Relaxed surfaces of GaSn3Pd2 (I-42d)

Miller indices refer to the conventional cell with roughly a = 6.3 Å, c = 12.7 Å. A slab's termination, or an adsorbate's site, needn't be the most stable one. Unless it was free, the lattice is the bulk crystal's, which may come from another functional.

A (112) slab (6 Ga, 12 Pd and 18 Sn atoms), relaxed in r2SCAN with the first 12 atoms held:
36
Lattice="7.7684 0 0 0 9.0007 0 0 0 23.4688" pbc="T T F"
Sn 5.109 0 10.808
Sn 1.225 2.25 10.808
Sn 5.16 4.5 10.845
Sn 1.276 6.751 10.845
Pd 6.449 2.292 11.71
Pd 2.565 8.959 11.71
Pd 2.517 4.542 11.777
Pd 6.401 6.709 11.777
Sn 7.715 0 12.661
Sn 3.831 2.25 12.661
Ga 7.715 4.5 12.661
Ga 3.831 6.751 12.661
Sn 7.727 4.452 7.186
Sn 3.842 6.799 7.186
Sn 7.738 0.046 7.253
Sn 3.854 2.204 7.253
Pd 5.162 4.443 8.128
Pd 1.278 6.808 8.128
Pd 5.13 0.032 8.161
Pd 1.246 2.218 8.161
Ga 6.428 2.255 8.919
Ga 2.544 8.996 8.919
Sn 2.552 4.517 8.953
Sn 6.437 6.734 8.953
Sn 6.423 2.3 14.532
Sn 2.568 4.558 14.51
Sn 6.452 6.693 14.51
Sn 2.539 8.951 14.532
Pd 0.004 4.477 15.293
Pd 3.888 6.774 15.293
Pd 7.683 0.019 15.372
Pd 3.799 2.231 15.372
Ga 5.144 0.013 15.992
Ga 1.26 2.238 15.992
Sn 5.118 4.498 16.397
Sn 1.234 6.753 16.397

A (110) slab (6 Ga, 12 Pd and 18 Sn atoms), relaxed in r2SCAN:
36
Lattice="7.7684 0 0 -2.5542 7.3365 0 0 0 25.6142" pbc="T T F"
Sn 5.047 1.878 7.06
Sn -0.007 5.569 7.087
Sn -2.524 7.324 7.069
Pd 0.088 2.786 7.262
Ga 2.55 3.733 7.402
Pd 2.544 6.448 7.398
Ga 3.851 0.02 9.401
Sn 1.345 1.742 9.392
Sn -1.275 3.66 9.354
Sn 3.954 5.545 9.42
Pd 3.919 2.691 9.482
Pd -1.229 6.416 9.556
Pd 2.644 6.442 11.615
Sn 5.243 1.8 11.712
Pd 0.011 2.693 11.655
Sn 2.62 3.658 11.687
Sn 0.013 5.481 11.724
Ga -2.537 7.314 11.719
Sn 1.29 1.812 13.89
Ga -1.26 3.646 13.895
Sn 3.966 5.468 13.903
Sn 1.343 7.326 13.927
Pd 3.921 2.774 13.999
Pd -1.266 6.361 13.959
Pd 0.048 2.748 16.058
Pd 2.642 6.359 16.133
Sn 5.231 1.877 16.194
Ga 2.574 3.688 16.213
Sn 0.068 5.41 16.223
Sn -2.552 7.329 16.261
Ga 3.827 0.065 18.212
Pd 3.822 2.78 18.216
Pd -1.189 6.454 18.352
Sn 1.27 1.901 18.527
Sn -1.247 3.656 18.546
Sn 3.77 5.547 18.554

A (111) slab (10 Ga, 20 Pd and 30 Sn atoms), relaxed in r2SCAN with the first 20 atoms held:
60
Lattice="9.0007 0 0 -4.5003 13.44 0 0 0 24.8919" pbc="T T F"
Pd 0.042 12.685 10.822
Pd 4.459 12.657 10.9
Sn 2.25 0.723 11.391
Ga 6.751 0.723 11.391
Sn 0 7.413 11.381
Sn 4.5 7.472 11.402
Pd -2.292 8.948 11.882
Pd 2.292 8.921 11.96
Sn 6.751 3.677 12.441
Sn 2.25 3.736 12.462
Sn 0 10.426 12.451
Ga 4.5 10.426 12.451
Pd 0.042 5.212 12.942
Pd 4.459 5.184 13.021
Sn 4.5 -0.001 13.522
Ga 2.25 6.689 13.511
Sn 6.751 6.689 13.511
Sn 4.5 13.38 13.501
Pd 6.709 1.475 14.002
Pd 2.292 1.447 14.081
Sn -0.036 8.878 7.191
Sn 4.536 8.927 7.212
Pd 2.214 10.392 7.843
Pd -2.223 10.306 7.895
Sn 4.5 11.993 8.09
Sn 2.208 5.137 8.212
Sn 6.785 5.149 8.295
Ga -0.007 11.549 8.48
Pd -0.039 6.628 8.844
Pd 4.556 6.698 8.809
Sn 4.548 1.393 9.112
Sn -0.03 1.44 9.162
Ga -2.235 8.089 9.234
Sn 2.239 8.113 9.241
Pd 2.189 2.931 9.819
Pd 6.789 2.865 9.879
Ga -0.004 4.395 10.294
Sn 4.49 4.382 10.301
Sn -2.331 11.183 10.346
Sn 2.312 11.227 10.363
Ga 4.494 2.87 14.54
Sn -0.007 2.885 14.582
Sn -2.315 9.732 14.625
Sn 2.307 9.711 14.579
Pd -0.044 11.199 15.109
Pd 4.517 11.238 15.064
Ga -2.249 12.669 15.529
Sn 4.414 6.001 15.625
Sn 0.061 5.954 15.653
Sn 2.23 12.688 15.789
Pd 2.214 7.481 16.041
Pd -2.239 7.397 16.116
Ga -0.03 8.891 16.357
Sn 2.278 2.04 16.787
Sn 6.707 2.078 16.807
Sn 4.499 8.965 16.797
Pd 4.515 3.653 16.899
Pd -0.045 3.646 17.087
Ga 6.733 5.048 17.233
Sn 2.251 5.122 17.717

A (102) slab (10 Ga, 20 Pd and 30 Sn atoms), relaxed in r2SCAN:
60
Lattice="6.3644 0 0 0 17.9556 0 0 0 23.3408" pbc="T T F"
Sn 6.306 11.228 7.05
Sn 6.319 2.231 7.118
Sn 3.214 2.291 7.095
Sn 6.224 6.743 7.067
Sn 3.212 15.723 7.087
Sn 6.342 15.704 7.163
Pd 1.628 4.596 7.321
Pd 1.637 8.927 7.328
Pd 1.522 0.013 7.424
Ga 3.125 6.738 7.38
Pd 1.525 13.412 7.433
Ga 2.975 11.173 7.48
Sn 3.253 0.01 9.414
Sn 6.353 4.505 9.4
Sn 6.356 8.974 9.399
Pd 4.826 11.271 9.405
Sn 3.268 13.515 9.395
Ga 6.336 13.451 9.414
Ga 6.328 17.953 9.42
Pd 4.789 2.208 9.533
Sn 3.222 4.462 9.471
Sn 3.225 8.93 9.478
Pd 4.875 15.735 9.492
Pd 4.755 6.713 9.573
Sn 0.097 2.203 11.61
Ga 3.163 2.229 11.648
Sn 3.21 11.213 11.648
Pd 1.608 17.95 11.604
Pd 1.638 4.477 11.67
Ga 3.163 6.726 11.692
Sn 0.097 6.752 11.731
Pd 1.608 8.96 11.736
Sn 0.059 11.253 11.688
Pd 1.599 13.455 11.67
Sn 0.059 15.657 11.652
Sn 3.21 15.698 11.693
Pd 4.755 2.242 13.768
Pd 4.789 6.747 13.807
Pd 4.875 11.176 13.848
Sn 3.225 0.025 13.863
Sn 6.353 4.449 13.941
Sn 3.222 4.493 13.87
Sn 3.253 8.945 13.927
Ga 6.328 8.957 13.921
Sn 3.268 13.395 13.945
Ga 6.336 13.459 13.927
Pd 4.826 15.64 13.936
Sn 6.356 17.937 13.941
Pd 1.522 8.942 15.916
Pd 1.525 13.498 15.908
Ga 2.975 15.738 15.861
Pd 1.637 0.028 16.013
Ga 3.125 2.216 15.961
Pd 1.628 4.359 16.019
Sn 3.214 6.664 16.246
Sn 6.319 6.724 16.223
Sn 6.342 11.207 16.177
Sn 6.224 2.212 16.274
Sn 3.212 11.187 16.254
Sn 6.306 15.682 16.291

A (112) slab (6 Ga, 12 Pd and 18 Sn atoms), relaxed in RPBE with the first 20 atoms held:
36
Lattice="7.9224 0 0 0 9.2134 0 0 0 23.6703" pbc="T T F"
Sn 5.267 4.56 5.933
Sn 1.305 6.956 5.933
Sn 5.275 0.044 6.006
Sn 1.314 2.259 6.006
Pd 2.612 0.032 6.933
Pd 6.574 2.272 6.933
Pd 2.648 4.547 6.902
Pd 6.61 6.969 6.902
Ga 3.933 2.311 7.712
Sn 7.906 4.625 7.749
Sn 3.944 6.892 7.749
Ga 7.894 9.206 7.712
Sn 2.593 0 9.638
Sn 6.554 2.303 9.638
Sn 2.651 4.607 9.679
Sn 6.612 6.91 9.679
Pd 3.955 2.342 10.564
Pd 7.872 4.645 10.627
Pd 3.911 6.872 10.627
Pd 7.916 9.175 10.564
Ga 5.269 4.594 11.544
Ga 1.308 6.923 11.544
Sn 5.243 0.008 11.561
Sn 1.281 2.295 11.561
Sn 3.932 2.359 13.446
Sn 0.005 4.671 13.42
Sn 3.966 6.846 13.42
Sn 7.893 9.158 13.446
Pd 5.308 4.583 14.233
Pd 1.347 6.933 14.233
Pd 5.215 0.015 14.329
Pd 1.254 2.288 14.329
Ga 2.629 0.011 14.979
Ga 6.591 2.292 14.979
Sn 2.601 4.611 15.359
Sn 6.562 6.905 15.359

A (112) slab with C added as an adsorbate (1 C, 6 Ga, 12 Pd and 18 Sn atoms), relaxed in RPBE with the first 20 atoms held:
37
Lattice="7.9224 0 0 0 9.2134 0 0 0 23.6703" pbc="T T F"
Sn 2.594 4.609 5.826
Sn 6.555 6.908 5.826
Ga 2.621 0.011 6.213
Ga 6.582 2.293 6.213
Pd 5.208 0.015 6.862
Pd 1.247 2.288 6.862
Pd 5.297 4.583 6.948
Pd 1.336 6.934 6.948
Sn 3.924 2.357 7.735
Sn 7.886 9.16 7.735
Sn 7.918 4.67 7.754
Sn 3.956 6.847 7.754
Sn 5.244 0 9.638
Sn 1.282 2.303 9.638
Ga 5.244 4.607 9.638
Ga 1.282 6.91 9.638
Pd 7.872 4.645 10.544
Pd 3.911 6.872 10.544
Pd 3.955 2.342 10.606
Pd 7.916 9.175 10.606
Sn 2.645 4.626 11.438
Sn 6.531 6.841 11.489
Sn 2.614 9.189 11.516
Sn 6.548 2.39 11.629
Ga 7.732 9.104 13.185
Ga 4.095 2.239 13.428
Sn 0.135 4.684 13.53
Sn 3.765 6.942 13.528
Pd 2.832 4.393 14.148
Pd 2.585 0.233 14.23
Pd 6.507 6.926 14.217
Pd 6.802 2.139 14.352
C 0.494 0.725 14.991
Sn 5.225 0 15.232
Sn 5.397 4.441 15.156
Sn 1.481 2.559 15.733
Sn 0.696 7.865 15.789

A (112) slab with C added as an adsorbate (1 C, 6 Ga, 12 Pd and 18 Sn atoms), relaxed in RPBE with the first 20 atoms held:
37
Lattice="7.9224 0 0 0 9.2134 0 0 0 23.6703" pbc="T T F"
Sn 2.594 4.609 5.826
Sn 6.555 6.908 5.826
Ga 2.621 0.011 6.213
Ga 6.582 2.293 6.213
Pd 5.208 0.015 6.862
Pd 1.247 2.288 6.862
Pd 5.297 4.583 6.948
Pd 1.336 6.934 6.948
Sn 3.924 2.357 7.735
Sn 7.886 9.16 7.735
Sn 7.918 4.67 7.754
Sn 3.956 6.847 7.754
Sn 5.244 0 9.638
Sn 1.282 2.303 9.638
Ga 5.244 4.607 9.638
Ga 1.282 6.91 9.638
Pd 7.872 4.645 10.544
Pd 3.911 6.872 10.544
Pd 3.955 2.342 10.606
Pd 7.916 9.175 10.606
Sn 6.54 2.34 11.522
Sn 2.616 4.63 11.488
Sn 6.611 6.899 11.492
Sn 2.6 9.164 11.511
Ga 3.591 2.24 13.256
Ga 0.126 9.132 13.332
Sn 3.982 6.864 13.413
Sn 7.915 4.653 13.511
Pd 5.885 2.829 14.147
Pd 2.723 9.204 14.247
Pd 2.659 4.438 14.311
Pd 6.677 7.057 14.282
C 7.247 1.355 14.597
Sn 5.477 0.166 15.346
Sn 1.374 6.957 15.312
Sn 1.303 2.094 15.401
Sn 5.144 5.041 15.565

A (112) slab (6 Ga, 12 Pd and 18 Sn atoms), relaxed in RPBE with the first 20 atoms held:
36
Lattice="7.9224 0 0 0 9.2134 0 0 0 23.6703" pbc="T T F"
Sn 2.594 4.609 5.826
Sn 6.555 6.908 5.826
Ga 2.621 0.011 6.213
Ga 6.582 2.293 6.213
Pd 5.208 0.015 6.862
Pd 1.247 2.288 6.862
Pd 5.297 4.583 6.948
Pd 1.336 6.934 6.948
Sn 3.924 2.357 7.735
Sn 7.886 9.16 7.735
Sn 7.918 4.67 7.754
Sn 3.956 6.847 7.754
Sn 5.244 0 9.638
Sn 1.282 2.303 9.638
Ga 5.244 4.607 9.638
Ga 1.282 6.91 9.638
Pd 7.872 4.645 10.544
Pd 3.911 6.872 10.544
Pd 3.955 2.342 10.606
Pd 7.916 9.175 10.606
Sn 6.546 2.306 11.536
Sn 2.64 4.608 11.49
Sn 6.602 6.909 11.491
Sn 2.585 9.21 11.539
Ga 3.95 2.317 13.44
Sn 7.922 4.63 13.423
Sn 3.961 6.885 13.423
Ga 7.911 9.197 13.443
Pd 2.629 0.028 14.241
Pd 6.59 2.273 14.239
Pd 2.665 4.546 14.277
Pd 6.627 6.968 14.279
Sn 5.286 0.044 15.156
Sn 1.325 2.257 15.155
Sn 5.283 4.561 15.247
Sn 1.322 6.953 15.25

A (112) slab with CH3 added as an adsorbate (1 C, 6 Ga, 3 H, 12 Pd and 18 Sn atoms), relaxed in RPBE with the first 20 atoms held:
40
Lattice="7.9224 0 0 0 9.2134 0 0 0 23.6703" pbc="T T F"
Sn 5.267 4.56 5.933
Sn 1.305 6.956 5.933
Sn 5.275 0.044 6.006
Sn 1.314 2.259 6.006
Pd 2.612 0.032 6.933
Pd 6.574 2.272 6.933
Pd 2.648 4.547 6.902
Pd 6.61 6.969 6.902
Ga 3.933 2.311 7.712
Sn 7.906 4.625 7.749
Sn 3.944 6.892 7.749
Ga 7.894 9.206 7.712
Sn 2.593 0 9.638
Sn 6.554 2.303 9.638
Sn 2.651 4.607 9.679
Sn 6.612 6.91 9.679
Pd 3.955 2.342 10.564
Pd 7.872 4.645 10.627
Pd 3.911 6.872 10.627
Pd 7.916 9.175 10.564
Sn 1.289 2.297 11.5
Ga 5.267 4.614 11.476
Ga 1.314 6.924 11.504
Sn 5.234 9.211 11.503
Sn 7.888 4.635 13.431
Sn 3.895 6.852 13.399
Sn 7.828 0.017 13.485
Sn 3.969 2.35 13.45
Pd 5.268 4.613 14.149
Pd 1.272 6.951 14.193
Pd 1.268 2.308 14.256
Pd 5.157 9.197 14.263
Ga 2.585 0.019 14.9
Ga 6.555 2.327 15.06
Sn 2.576 4.627 15.304
Sn 6.521 6.906 15.308
C 6.506 2.325 17.086
H 5.463 2.305 17.427
H 7.034 1.439 17.462
H 6.998 3.233 17.459

A (112) slab with CH3 added as an adsorbate (1 C, 6 Ga, 3 H, 12 Pd and 18 Sn atoms), relaxed in RPBE with the first 20 atoms held:
40
Lattice="7.9224 0 0 0 9.2134 0 0 0 23.6703" pbc="T T F"
Sn 2.594 4.609 5.826
Sn 6.555 6.908 5.826
Ga 2.621 0.011 6.213
Ga 6.582 2.293 6.213
Pd 5.208 0.015 6.862
Pd 1.247 2.288 6.862
Pd 5.297 4.583 6.948
Pd 1.336 6.934 6.948
Sn 3.924 2.357 7.735
Sn 7.886 9.16 7.735
Sn 7.918 4.67 7.754
Sn 3.956 6.847 7.754
Sn 5.244 0 9.638
Sn 1.282 2.303 9.638
Ga 5.244 4.607 9.638
Ga 1.282 6.91 9.638
Pd 7.872 4.645 10.544
Pd 3.911 6.872 10.544
Pd 3.955 2.342 10.606
Pd 7.916 9.175 10.606
Sn 6.555 2.307 11.507
Sn 2.639 4.612 11.461
Sn 6.594 6.905 11.483
Sn 2.591 9.201 11.518
Sn 0.002 4.616 13.444
Sn 3.964 6.885 13.416
Ga 3.965 2.307 13.462
Ga 7.906 9.202 13.457
Pd 2.644 0.012 14.222
Pd 6.59 2.265 14.214
Pd 2.679 4.543 14.233
Pd 6.622 6.961 14.271
Sn 5.295 0.044 15.166
Sn 1.346 2.243 15.165
Sn 5.286 4.56 15.247
Sn 1.318 6.957 15.24
C 1.311 2.349 17.387
H 0.835 3.288 17.691
H 0.737 1.495 17.768
H 2.341 2.31 17.764
